Relaxed surfaces of B3N3Te3Sb4 (P3)

Miller indices refer to the conventional cell with roughly a = 4.3 Å, c = 18.5 Å. A slab's termination, or an adsorbate's site, needn't be the most stable one. Unless it was free, the lattice is the bulk crystal's, which may come from another functional.

A (0001) slab (3 B, 3 N, 4 Sb and 3 Te atoms), relaxed in r2SCAN+rVV10 with the first 3 atoms held:
13
Lattice="4.312 0 0 -2.156 3.7343 0 0 0 29.247" pbc="T T F"
Sb 0 0 12.738
Te 0 2.49 14.432
Sb 2.156 1.245 17.009
Te 0 0 7.14
Sb 0 2.49 8.805
Te 2.156 1.245 10.785
Sb 0 0 18.536
B 1.437 0 22.137
N 2.874 0 22.14
B -0.719 1.245 22.137
N 0.719 1.245 22.14
N -1.437 2.489 22.14
B 1.437 2.49 22.137

A (0001) slab (3 B, 3 N, 4 Sb and 3 Te atoms), relaxed in r2SCAN+rVV10 with the first 3 atoms held:
13
Lattice="4.312 0 0 -2.156 3.7343 0 0 0 29.2257" pbc="T T F"
Sb 0 2.49 12.36
Te 2.156 1.245 14.324
Sb 0 0 16.285
B 1.438 0 7.123
N 2.875 0 7.119
B -0.719 1.245 7.123
N 0.719 1.245 7.119
N -1.437 2.49 7.119
B 1.437 2.489 7.123
Te 0 0 10.695
Te 0 2.49 17.981
Sb 2.156 1.245 20.547
Sb 0 0 22.074
